Crystal record: HgZn5 (P-62m)

HgZn5 was built from AuZn5 (P-62m; itself a constructed crystal) by replacing Au by Hg.

Structure relaxed by r2SCAN in the program VASP. Relaxed separately: the machine-learned potential PET-OMat-S.

Computing times, on virtual CPUs of a shared AMD EPYC server
Method | k-points | One run
r2SCAN (VASP) | 9×9×9 | not given
r2SCAN (GPAW) | 9×9×9 | 3.2 min on 8 CPUs
MS1 (VASP) | 9×9×9 | not given
SCAN (VASP) | 9×9×9 | not given
PET-OMat-S | n/a | under 1 s on 1 CPU
One run is the wall time to compute the 6-atom cell from scratch, at fixed geometry with those k-points, plus any analysis of its bands, orbitals and charges, which differs between methods.

A machine-learned potential finds that this structure, once disturbed, distorts and gains at least 7 meV per atom. The density of states is a broadened average over interpolated bands, and can be 20% or more from the value at the Fermi level itself.

The crystal is hexagonal (P-62m). Its primitive cell in JSON:
{"lattice_angstrom": [[5.0851, 0.0, 0.0], [-2.5425, 4.4038, 0.0], [0.0, 0.0, 4.251]], "species": ["Zn", "Zn", "Zn", "Zn", "Zn", "Hg"], "fractional": [[0.3333, 0.6667, 0.0], [0.6667, 0.3333, 0.0], [0.3712, 0.0, 0.5], [0.6288, 0.6288, 0.5], [0.0, 0.3712, 0.5], [0.0, 0.0, 0.0]]}

Method | Formation energy (eV/atom) | Volume per atom (Å³) | Density of states at E_F (states/eV per atom)
r2SCAN | 0.108 | 15.87 | 0.28
PET-OMat-S | 0.071 | 16.87 | n/a

It has no band gap in r2SCAN, and the states at the Fermi level are mainly Zn s and Zn p.

At 0 K, PET-OMat-S finds almost no stiffness against one strain. In r2SCAN it is unstable against its elements.